Relaxed surfaces of Au2CrAl (I4/mmm)

Miller indices refer to the conventional cell with roughly a = 4.6 Å, c = 6.2 Å. A slab's termination, or an adsorbate's site, needn't be the most stable one. Unless it was free, the lattice is the bulk crystal's, which may come from another functional.

A (100) slab with H added as an adsorbate (8 Al, 16 Au, 8 Cr and 1 H atoms, net moment 0.5 μB), relaxed in r2SCAN with the first 16 atoms held:
33
Lattice="7.6912 0 0 2.2372 7.3586 0 0 0 21.1496" pbc="T T F"
Au 1.23 0.908 5.782
Au 3.735 2.772 5.782
Au 6.194 4.587 5.782
Au 8.699 6.451 5.782
Cr 3.846 0 5.922
Cr 1.119 3.679 5.922
Al 6.328 1.84 6.01
Al 3.601 5.519 6.01
Cr 0 0 8.026
Al 2.482 1.84 7.997
Cr 4.964 3.679 8.026
Al 7.446 5.519 7.997
Au 5.085 0.92 8.322
Au 7.57 2.759 8.322
Au 2.358 4.599 8.322
Au 4.843 6.439 8.322
Au 1.239 0.922 10.306
Au 3.737 2.768 10.339
Au 6.191 4.59 10.339
Au 8.689 6.437 10.306
Cr 3.846 0 10.635
Al 6.325 1.841 10.65
Cr 1.119 3.679 10.626
Al 3.604 5.517 10.65
Al 2.472 1.835 12.611
Al 7.456 5.524 12.611
Cr 0 0 12.709
Cr 4.964 3.679 12.769
Au 5.067 0.912 12.857
Au 7.585 2.77 12.851
Au 2.343 4.588 12.851
Au 4.861 6.447 12.857
H 4.964 3.679 14.404

A (100) slab with H added as an adsorbate (8 Al, 16 Au, 8 Cr and 1 H atoms, net moment 0.1 μB), relaxed in r2SCAN with the first 16 atoms held:
33
Lattice="7.6912 0 0 2.2372 7.3586 0 0 0 21.1496" pbc="T T F"
Au 1.23 0.908 5.782
Au 3.735 2.772 5.782
Au 6.194 4.587 5.782
Au 8.699 6.451 5.782
Cr 3.846 0 5.922
Cr 1.119 3.679 5.922
Al 6.328 1.84 6.01
Al 3.601 5.519 6.01
Cr 0 0 8.026
Al 2.482 1.84 7.997
Cr 4.964 3.679 8.026
Al 7.446 5.519 7.997
Au 5.085 0.92 8.322
Au 7.57 2.759 8.322
Au 2.358 4.599 8.322
Au 4.843 6.439 8.322
Au 1.242 0.936 10.331
Au 3.733 2.763 10.295
Au 6.207 4.605 10.304
Au 8.686 6.464 10.364
Al 6.331 1.85 10.601
Cr 1.123 3.692 10.625
Cr 6.053 7.353 10.641
Al 3.608 5.551 10.68
Al 2.457 1.913 12.601
Al 7.409 5.556 12.64
Cr 0.051 0.043 12.746
Cr 4.87 3.737 12.708
Au 5.107 0.99 12.82
Au 7.468 2.84 12.819
Au 2.268 4.619 12.88
Au 4.975 6.452 13.017
H 1.638 0.537 13.657

A (100) slab with CO added as an adsorbate (8 Al, 16 Au, 1 C, 8 Cr and 1 O atoms, net moment 0.7 μB), relaxed in r2SCAN with the first 16 atoms held:
34
Lattice="7.6912 0 0 2.2372 7.3586 0 0 0 21.1496" pbc="T T F"
Au 1.23 0.908 5.782
Au 3.735 2.772 5.782
Au 6.194 4.587 5.782
Au 8.699 6.451 5.782
Cr 3.846 0 5.922
Cr 1.119 3.679 5.922
Al 6.328 1.84 6.01
Al 3.601 5.519 6.01
Cr 0 0 8.026
Al 2.482 1.84 7.997
Cr 4.964 3.679 8.026
Al 7.446 5.519 7.997
Au 5.085 0.92 8.322
Au 7.57 2.759 8.322
Au 2.358 4.599 8.322
Au 4.843 6.439 8.322
Au 1.244 0.921 10.305
Au 8.686 6.433 10.305
Au 3.75 2.773 10.362
Au 6.181 4.582 10.361
Al 6.328 1.833 10.648
Cr 1.12 3.677 10.613
Al 3.603 5.521 10.646
Cr 6.084 7.357 10.631
Al 2.472 1.834 12.614
Al 7.459 5.518 12.613
Cr 2.238 7.357 12.698
Cr 4.967 3.676 12.753
Au 5.078 0.884 12.876
Au 7.581 2.78 12.856
Au 2.354 4.576 12.856
Au 4.851 6.467 12.875
C 4.974 3.68 14.723
O 4.979 3.684 15.863

A (100) slab (8 Al, 16 Au and 8 Cr atoms), relaxed in r2SCAN with the first 16 atoms held:
32
Lattice="7.6912 0 0 2.2372 7.3586 0 0 0 21.1496" pbc="T T F"
Au 1.23 0.908 5.782
Au 3.735 2.772 5.782
Au 6.194 4.587 5.782
Au 8.699 6.451 5.782
Cr 3.846 0 5.922
Cr 1.119 3.679 5.922
Al 6.328 1.84 6.01
Al 3.601 5.519 6.01
Cr 0 0 8.026
Al 2.482 1.84 7.997
Cr 4.964 3.679 8.026
Al 7.446 5.519 7.997
Au 5.085 0.92 8.322
Au 7.57 2.759 8.322
Au 2.358 4.599 8.322
Au 4.843 6.439 8.322
Au 1.245 0.924 10.318
Au 3.736 2.763 10.34
Au 6.194 4.595 10.34
Au 8.684 6.434 10.318
Cr 3.846 -0.001 10.621
Al 6.33 1.837 10.647
Cr 1.12 3.679 10.622
Al 3.6 5.521 10.645
Al 2.481 1.84 12.627
Al 7.45 5.517 12.627
Cr 0 0 12.72
Cr 4.966 3.678 12.744
Au 5.079 0.898 12.865
Au 7.581 2.768 12.863
Au 2.351 4.591 12.862
Au 4.848 6.458 12.864
